Relaxed structures from a DFT study of these cases:
- O in place of one Si atom in the top plane of the Si/Ti-terminated TiSi(210) surface; axes b < c < a
- O in place of one Si atom 0.7 Å below the Si/Ti-terminated TiSi(210) surface; axes b < c < a
- O in place of one Si atom 3.4 Å below the Si/Ti-terminated TiSi(210) surface; axes b < c < a
- O in place of one Si atom 5.0 Å below the Si/Ti-terminated TiSi(210) surface; axes b < c < a

They can include metastable forms, forms that only their symmetry keeps from distorting, and reference structures, such as a clean host or a free molecule. Many lattices were held, and may come from another functional. Learned potentials proposed many of the starting structures, and made any amorphous part.

A slab (1 O, 39 Si and 40 Ti atoms), relaxed in rev-vdW-DF2 with the first 24 atoms held:
80
Lattice="10.9641 0 0 -4.5495 8.8918 0 0 0 24" pbc="T T F"
Si 2.249 3.132 5.5
Si 7.063 4.437 5.5
Si -0.026 7.578 5.5
Si 4.788 8.883 5.5
Ti 0.701 1.08 5.642
Ti 4.493 4.382 5.642
Ti -1.574 5.526 5.642
Ti 2.218 8.828 5.642
Ti 3.853 1.25 6.136
Ti 8.75 2.393 6.136
Ti 1.578 5.696 6.136
Ti 6.475 6.839 6.136
Si 6.18 2.338 6.278
Si 0.03 3.644 6.278
Si 3.905 6.785 6.278
Si -2.245 8.089 6.278
Si -0.157 1.901 7.926
Si 4.657 3.206 7.926
Si -2.432 6.347 7.926
Si 2.382 7.652 7.926
Ti 2.087 3.151 8.068
Ti 6.984 4.295 8.068
Ti -0.188 7.597 8.068
Ti 4.709 8.741 8.068
Ti 1.442 0.029 8.577
Ti 6.348 1.153 8.588
Ti -0.832 4.473 8.572
Ti 4.076 5.595 8.572
Si 3.766 1.115 8.687
Si 8.589 2.406 8.704
Si 1.498 5.555 8.696
Si 6.316 6.854 8.698
Si 8.403 0.683 10.376
Si 2.269 1.971 10.375
Si 6.137 5.124 10.359
Si -0.007 6.414 10.36
Ti -0.311 1.915 10.496
Ti 4.585 3.068 10.49
Ti -2.581 6.367 10.493
Ti 2.313 7.517 10.483
Ti -0.589 8.823 10.94
Ti 7.744 3.244 10.986
Ti 1.689 4.378 10.977
Ti 5.47 7.688 10.976
Si -0.884 4.314 11.137
Si 3.921 5.638 11.141
Si -3.165 8.767 11.138
Si 6.189 1.215 11.19
Si 1.48 8.303 12.73
Si -0.127 0.774 12.767
Si 3.777 3.862 12.76
Si -2.401 5.211 12.756
Ti 5.983 5.197 12.94
Ti -0.061 6.225 12.943
Ti 8.232 0.719 12.979
Ti 2.233 1.8 12.985
Ti -0.742 3.145 13.44
Ti 3.068 6.42 13.442
Ti -3.024 7.587 13.432
Si 1.552 4.313 13.547
Si 5.348 7.614 13.541
Si -0.752 8.724 13.466
Si 7.621 3.169 13.552
Ti 5.332 1.971 13.663
Ti 3.579 4.034 15.246
Ti 1.342 8.315 15.209
Ti -0.186 0.635 15.273
Ti -2.466 5.09 15.27
Si 6.155 4.02 15.364
Si -0.931 7.146 15.382
Si 3.916 8.398 15.439
Si 1.379 2.674 15.501
Ti 3.297 0.876 15.657
O 5.348 1.187 15.735
Ti 7.637 1.888 15.669
Ti 0.694 5.23 15.704
Ti 5.642 6.436 15.716
Si -0.964 3.129 16.08
Si 2.98 6.319 16.134
Si -3.118 7.697 16.102

A slab (1 O, 39 Si and 40 Ti atoms), relaxed in rev-vdW-DF2 with the first 24 atoms held:
80
Lattice="10.9641 0 0 -4.5495 8.8918 0 0 0 24" pbc="T T F"
Si 2.249 3.132 5.5
Si 7.063 4.437 5.5
Si -0.026 7.578 5.5
Si 4.788 8.883 5.5
Ti 0.701 1.08 5.642
Ti 4.493 4.382 5.642
Ti -1.574 5.526 5.642
Ti 2.218 8.828 5.642
Ti 3.853 1.25 6.136
Ti 8.75 2.393 6.136
Ti 1.578 5.696 6.136
Ti 6.475 6.839 6.136
Si 6.18 2.338 6.278
Si 0.03 3.644 6.278
Si 3.905 6.785 6.278
Si -2.245 8.089 6.278
Si -0.157 1.901 7.926
Si 4.657 3.206 7.926
Si -2.432 6.347 7.926
Si 2.382 7.652 7.926
Ti 2.087 3.151 8.068
Ti 6.984 4.295 8.068
Ti -0.188 7.597 8.068
Ti 4.709 8.741 8.068
Ti 1.442 0.03 8.575
Ti 6.35 1.152 8.575
Ti -0.833 4.477 8.572
Ti 4.075 5.599 8.574
Si 3.772 1.112 8.704
Si 8.592 2.405 8.694
Si 1.495 5.558 8.694
Si 6.314 6.853 8.698
Si 8.409 0.675 10.367
Si 2.259 1.975 10.366
Si 6.131 5.12 10.363
Si -0.012 6.428 10.367
Ti -0.317 1.923 10.496
Ti 4.581 3.065 10.513
Ti -2.589 6.371 10.484
Ti 2.315 7.502 10.495
Ti 7.751 3.241 10.962
Ti 1.685 4.384 10.964
Ti 5.47 7.68 10.978
Ti -0.599 8.836 10.991
Si 6.195 1.196 11.139
Si -0.886 4.334 11.128
Si -3.166 8.767 11.143
Si 3.924 5.625 11.154
Si -2.417 5.227 12.741
Si 1.464 8.32 12.739
Si -0.149 0.757 12.756
Si 3.757 3.873 12.813
Ti 8.233 0.706 12.97
Ti 2.197 1.812 12.956
Ti 5.969 5.165 12.955
Ti -0.098 6.279 12.962
Ti 5.368 1.983 13.439
Ti -0.753 3.163 13.411
Ti 3.052 6.449 13.445
Ti -3.009 7.612 13.445
Si 7.634 3.163 13.514
Si 1.529 4.357 13.511
Si 5.354 7.586 13.55
Si -0.723 8.811 13.59
Ti -2.508 5.095 15.245
Ti 1.338 8.234 15.221
Ti -0.25 0.612 15.269
Si 1.165 2.731 15.28
Si 6.183 3.834 15.348
Ti 3.57 3.765 15.414
Si -0.99 7.165 15.467
Si 3.902 8.325 15.464
Ti 7.897 1.891 15.623
Ti 0.658 5.264 15.671
Ti 5.609 6.299 15.679
Ti 2.932 0.9 15.751
Si -0.978 3.195 16.107
Si 2.969 6.218 16.113
Si -3.231 7.627 16.127
O 3.683 2.308 16.613

A slab (1 O, 39 Si and 40 Ti atoms), relaxed in rev-vdW-DF2 with the first 24 atoms held:
80
Lattice="10.9641 0 0 -4.5495 8.8918 0 0 0 24" pbc="T T F"
Si 2.249 3.132 5.5
Si 7.063 4.437 5.5
Si -0.026 7.578 5.5
Si 4.788 8.883 5.5
Ti 0.701 1.08 5.642
Ti 4.493 4.382 5.642
Ti -1.574 5.526 5.642
Ti 2.218 8.828 5.642
Ti 3.853 1.25 6.136
Ti 8.75 2.393 6.136
Ti 1.578 5.696 6.136
Ti 6.475 6.839 6.136
Si 6.18 2.338 6.278
Si 0.03 3.644 6.278
Si 3.905 6.785 6.278
Si -2.245 8.089 6.278
Si -0.157 1.901 7.926
Si 4.657 3.206 7.926
Si -2.432 6.347 7.926
Si 2.382 7.652 7.926
Ti 2.087 3.151 8.068
Ti 6.984 4.295 8.068
Ti -0.188 7.597 8.068
Ti 4.709 8.741 8.068
Ti 1.44 0.028 8.568
Ti 6.351 1.151 8.569
Ti -0.83 4.477 8.586
Ti 4.074 5.595 8.573
Si 3.769 1.111 8.688
Si 8.591 2.409 8.699
Si 1.495 5.56 8.703
Si 6.315 6.85 8.697
Si 8.41 0.679 10.367
Si 2.259 1.979 10.352
Si 6.139 5.119 10.369
Si -0.002 6.426 10.394
Ti -0.317 1.928 10.493
Ti 4.589 3.06 10.488
Ti -2.583 6.369 10.495
Ti 2.316 7.508 10.496
Ti 7.762 3.246 10.984
Ti 1.683 4.386 10.983
Ti 5.468 7.684 10.966
Ti -0.594 8.839 10.96
Si 6.204 1.194 11.134
Si 3.924 5.636 11.142
Si -3.168 8.772 11.126
Si -0.877 4.336 11.16
Si -0.162 0.755 12.744
Si 3.763 3.866 12.749
Si 1.453 8.317 12.749
Si -2.411 5.234 12.771
Ti 2.171 1.816 12.924
Ti 8.221 0.706 12.964
Ti 5.974 5.151 12.965
Ti -0.099 6.261 13.129
Ti 5.367 1.996 13.422
Ti -0.721 3.137 13.437
Ti 3.063 6.412 13.448
Ti -3.049 7.625 13.414
Si 5.337 7.586 13.538
Si -0.768 8.797 13.508
Si 7.669 3.163 13.566
Si 1.563 4.309 13.555
O -0.273 6.526 15.227
Ti 1.188 8.11 15.223
Ti -0.251 0.607 15.252
Ti 3.67 3.812 15.252
Ti -2.223 5.271 15.255
Si 1.37 2.611 15.416
Si 3.843 8.31 15.419
Si 6.29 3.911 15.456
Ti 2.968 0.714 15.666
Ti 7.934 1.876 15.694
Ti 5.635 6.353 15.685
Ti 0.824 5.138 15.773
Si 5.306 1.725 16.048
Si -0.864 3.186 16.134
Si -3.207 7.646 16.051
Si 3.06 6.189 16.152

A slab (1 O, 39 Si and 40 Ti atoms), relaxed in rev-vdW-DF2 with the first 24 atoms held:
80
Lattice="10.9641 0 0 -4.5495 8.8918 0 0 0 24" pbc="T T F"
Si 2.249 3.132 5.5
Si 7.063 4.437 5.5
Si -0.026 7.578 5.5
Si 4.788 8.883 5.5
Ti 0.701 1.08 5.642
Ti 4.493 4.382 5.642
Ti -1.574 5.526 5.642
Ti 2.218 8.828 5.642
Ti 3.853 1.25 6.136
Ti 8.75 2.393 6.136
Ti 1.578 5.696 6.136
Ti 6.475 6.839 6.136
Si 6.18 2.338 6.278
Si 0.03 3.644 6.278
Si 3.905 6.785 6.278
Si -2.245 8.089 6.278
Si -0.157 1.901 7.926
Si 4.657 3.206 7.926
Si -2.432 6.347 7.926
Si 2.382 7.652 7.926
Ti 2.087 3.151 8.068
Ti 6.984 4.295 8.068
Ti -0.188 7.597 8.068
Ti 4.709 8.741 8.068
Ti 1.444 0.031 8.575
Ti 6.344 1.143 8.56
Ti -0.834 4.467 8.589
Ti 4.082 5.604 8.573
Si 3.767 1.112 8.691
Si 8.585 2.4 8.674
Si 1.487 5.562 8.69
Si 6.33 6.856 8.709
Si 8.389 0.674 10.348
Si 2.258 1.999 10.356
Si 6.145 5.119 10.36
Si -0.055 6.402 10.37
Ti -0.327 1.934 10.467
Ti 4.578 3.074 10.489
Ti 2.282 7.502 10.487
Ti -2.612 6.331 10.748
Ti 7.724 3.207 10.907
Ti 1.679 4.41 10.954
Ti 5.469 7.712 10.96
Ti -0.615 8.849 10.966
Si 6.176 1.183 11.122
Si 3.937 5.666 11.139
Si -3.177 8.809 11.129
Si -0.953 4.324 11.186
Si -0.173 0.829 12.727
Si 1.421 8.301 12.739
Si 3.796 3.941 12.757
Ti 8.204 0.715 12.931
Ti 2.178 1.896 12.946
Ti 6.181 5.273 12.916
O -2.615 6.003 12.926
Ti -0.339 6.259 12.953
Ti 5.382 2.039 13.409
Ti -0.698 3.166 13.42
Si 7.707 3.212 13.429
Ti 3.088 6.493 13.429
Si 1.534 4.431 13.5
Si 5.358 7.661 13.531
Ti -3.024 7.794 13.46
Si -0.735 8.882 13.544
Ti -2.465 5.219 14.907
Ti -0.23 0.746 15.244
Ti 3.63 3.999 15.244
Si 6.241 3.991 15.321
Ti 1.339 8.443 15.252
Si 1.308 2.831 15.423
Si 3.916 8.428 15.449
Si -0.96 7.306 15.485
Ti 7.887 1.981 15.613
Ti 0.623 5.366 15.612
Ti 2.956 0.947 15.69
Ti 5.608 6.42 15.661
Si -0.959 3.328 16.042
Si 5.277 1.924 16.076
Si 2.959 6.343 16.085
Si -3.215 7.725 16.08

A slab (1 O, 39 Si and 40 Ti atoms), relaxed in rev-vdW-DF2 with the first 24 atoms held:
80
Lattice="10.9641 0 0 -4.5495 8.8918 0 0 0 24" pbc="T T F"
Si 2.249 3.132 5.5
Si 7.063 4.437 5.5
Si -0.026 7.578 5.5
Si 4.788 8.883 5.5
Ti 0.701 1.08 5.642
Ti 4.493 4.382 5.642
Ti -1.574 5.526 5.642
Ti 2.218 8.828 5.642
Ti 3.853 1.25 6.136
Ti 8.75 2.393 6.136
Ti 1.578 5.696 6.136
Ti 6.475 6.839 6.136
Si 6.18 2.338 6.278
Si 0.03 3.644 6.278
Si 3.905 6.785 6.278
Si -2.245 8.089 6.278
Si -0.157 1.901 7.926
Si 4.657 3.206 7.926
Si -2.432 6.347 7.926
Si 2.382 7.652 7.926
Ti 2.087 3.151 8.068
Ti 6.984 4.295 8.068
Ti -0.188 7.597 8.068
Ti 4.709 8.741 8.068
Ti 1.429 0.02 8.571
Ti 6.344 1.16 8.57
Ti -0.848 4.464 8.573
Si 1.456 5.557 8.647
Si 3.759 1.107 8.686
Si 8.592 2.395 8.69
Si 6.31 6.814 8.724
Ti 4.037 5.629 8.817
Si 8.425 0.661 10.356
Si 2.271 1.99 10.373
Si 6.104 5.067 10.421
Si -0.012 6.424 10.353
Ti 2.255 7.556 10.438
Ti -0.298 1.881 10.481
Ti 4.631 2.994 10.469
Ti -2.578 6.305 10.492
Ti 1.925 4.527 10.934
Ti 7.824 3.223 10.977
O 3.493 6.193 10.955
Ti 5.31 7.513 10.98
Ti -0.584 8.844 10.96
Si 6.231 1.201 11.149
Si -0.766 4.299 11.138
Si -3.178 8.714 11.107
Si -0.1 0.714 12.729
Si 3.87 3.864 12.677
Si 1.524 8.305 12.734
Si -2.326 5.17 12.751
Ti 8.299 0.681 12.95
Ti 2.246 1.77 12.946
Ti -0.006 6.234 12.939
Ti 6.081 5.103 13.001
Ti 3.178 6.383 13.106
Ti -0.638 3.113 13.418
Ti -2.946 7.558 13.411
Ti 5.416 1.954 13.457
Si 7.727 3.113 13.549
Si 1.66 4.307 13.485
Si 5.424 7.529 13.518
Si -0.674 8.753 13.525
Ti -0.126 0.591 15.232
Ti 3.703 3.846 15.205
Ti 1.412 8.32 15.232
Ti -2.388 5.046 15.262
Si 1.403 2.688 15.413
Si -0.875 7.14 15.426
Si 4.002 8.314 15.406
Si 6.284 3.868 15.451
Ti 0.756 5.231 15.615
Ti 3.035 0.795 15.671
Ti 7.97 1.849 15.679
Ti 5.697 6.306 15.669
Si 3.06 6.218 15.946
Si 5.335 1.783 16.113
Si -0.834 3.145 16.081
Si -3.118 7.601 16.086
